Relaxed point defects in CsPt2Se3 (R-3m)

Each is one defect in a periodic cell, named by the atoms that it adds and removes. Nearby atoms may have rearranged, and its site needn't be the most stable one. Unless it was free, the lattice is the bulk crystal's, which may come from another functional.

One interstitial H atom (Cs8HPt16Se24, charge +1), loosely relaxed in r2SCAN+rVV10:
49
Lattice="-7.3986 -4.2716 7.0563 0 8.5432 7.0563 -7.3986 4.2716 -7.0563" pbc="T T T"
Cs -7.416 4.251 -2.838
Se -1.837 1.064 -1.361
Se -3.7 4.281 -1.358
Se -12.898 1.11 -1.258
Se -9.283 1.114 -1.252
Se -5.499 1.102 -1.316
Se -7.394 10.613 -1.258
Se -11.116 4.198 -1.194
Se -9.21 7.499 -1.21
Se -5.605 7.513 -1.243
Pt -11.089 0.016 -0.008
Pt -7.38 0.013 -0.02
Pt -3.67 0.078 -0.032
Pt -9.226 3.212 0.013
Pt -5.476 3.192 -0.03
Pt -1.933 3.154 -0.022
Pt -11.108 6.403 0.049
Pt -7.397 6.395 0.012
H -3.251 2.311 0.306
Se -7.339 2.21 1.227
Se -5.576 5.292 1.239
Se -9.192 5.307 1.278
Cs -11.099 2.208 2.805
Cs -7.417 8.543 2.824
Cs -3.77 2.12 3.022
Cs -7.375 0.007 4.156
Cs -11.088 6.401 4.228
Cs -3.721 6.385 4.217
Se -9.197 3.238 5.809
Se -7.385 6.353 5.806
Se -5.623 3.233 5.875
Pt -11.103 2.148 7.042
Pt -5.607 -1.062 7.063
Pt -7.427 2.088 7.069
Pt -12.941 5.345 7.065
Pt -9.238 5.346 7.063
Pt -1.858 5.35 7.061
Pt -5.532 5.363 7.076
Se -7.452 -2.104 8.312
Se -9.249 1.001 8.311
Se -5.622 1.025 8.342
Se -11.09 4.324 8.315
Se -3.693 4.341 8.341
Se -12.895 7.461 8.299
Se -9.28 7.464 8.293
Se -5.457 7.498 8.281
Se -1.897 7.472 8.289
Cs -7.347 4.253 9.859
Pt -7.388 4.264 14.091

One interstitial H atom (Cs8HPt16Se24, charge -1), loosely relaxed in r2SCAN+rVV10:
49
Lattice="-7.3986 -4.2716 7.0563 0 8.5432 7.0563 -7.3986 4.2716 -7.0563" pbc="T T T"
Cs -7.404 4.246 -2.811
Se -12.922 1.089 -1.291
Se -9.31 1.099 -1.283
Se -1.931 1.105 -1.264
Se -11.093 4.212 -1.278
Se -9.201 7.483 -1.283
Se -7.411 10.605 -1.283
Se -5.533 1.155 -1.221
Se -5.615 7.435 -1.188
Se -3.836 4.222 -1.112
Pt -9.294 3.176 0.03
Pt -1.881 3.212 0.001
Pt -7.45 6.384 0.03
Pt -5.672 3.194 0.145
Pt -3.741 6.39 0.057
Se -7.517 2.099 1.339
Se -9.234 5.281 1.295
Se -5.966 5.182 1.563
Cs -3.684 2.157 2.802
Cs -7.364 8.581 2.775
Cs -11.201 2.06 2.866
Cs -3.705 6.413 4.102
Cs -7.457 -0.137 4.202
Cs -11.178 6.398 4.157
H -7.84 3.863 4.52
Se -8.929 3.322 5.453
Se -5.556 3.246 5.672
Se -7.326 6.432 5.66
Pt -9.174 5.334 6.848
Pt -7.356 2.152 6.917
Pt -5.555 -1.079 7.024
Pt -3.71 2.12 7.028
Pt -12.933 5.332 7.02
Pt -5.548 5.339 6.963
Pt -1.877 5.329 7.014
Pt -11.114 8.525 7.005
Pt -7.421 8.536 7.03
Pt -3.728 8.536 7.032
Pt -0.022 8.536 7.024
Se -9.166 1.108 8.22
Se -10.991 4.338 8.171
Se -9.315 7.363 8.21
Se -7.407 -2.084 8.284
Se -5.637 1.043 8.253
Se -3.734 4.314 8.262
Se -12.914 7.442 8.271
Se -5.528 7.416 8.268
Se -1.917 7.432 8.274
Cs -7.461 4.25 9.818

One interstitial H atom (Cs8HPt16Se24, atomic moments summing to 0.7 μB), loosely relaxed in r2SCAN+rVV10:
49
Lattice="-7.3986 -4.2716 7.0563 0 8.5432 7.0563 -7.3986 4.2716 -7.0563" pbc="T T T"
Cs -7.412 4.244 -2.829
Se -12.92 1.086 -1.28
Se -9.312 1.095 -1.265
Se -1.928 1.094 -1.263
Se -11.107 4.205 -1.275
Se -7.418 10.602 -1.279
Se -5.535 1.141 -1.216
Se -3.806 4.193 -1.179
Se -5.642 7.443 -1.211
Se -9.202 7.469 -1.25
Pt -9.293 3.181 0.023
Pt -1.876 3.205 -0.016
Pt -3.779 6.358 0.047
Pt -5.643 3.198 0.114
Pt -7.448 6.364 0.057
Se -7.498 2.13 1.327
Se -9.268 5.276 1.297
Se -5.773 5.248 1.421
Cs -11.222 2.052 2.83
Cs -3.658 2.129 2.809
Cs -7.381 8.618 2.797
Cs -7.452 -0.147 4.182
Cs -11.211 6.413 4.166
Cs -3.654 6.44 4.155
H -7.908 3.891 4.472
Se -8.933 3.352 5.434
Se -5.531 3.246 5.723
Se -7.332 6.42 5.703
Pt -7.374 2.157 6.903
Pt -9.191 5.332 6.858
Pt -5.575 -1.076 7.021
Pt -3.713 2.12 7.044
Pt -12.947 5.326 7.019
Pt -5.537 5.347 6.995
Pt -1.872 5.321 7.03
Pt -11.118 8.513 7.013
Pt -7.419 8.537 7.048
Pt -3.726 8.538 7.043
Pt -0.02 8.53 7.028
Se -5.658 1.046 8.244
Se -9.182 1.096 8.209
Se -11.017 4.322 8.178
Se -9.32 7.359 8.223
Se -7.418 -2.088 8.284
Se -3.724 4.318 8.289
Se -12.918 7.429 8.275
Se -5.521 7.427 8.291
Se -1.917 7.43 8.276
Cs -7.452 4.257 9.824
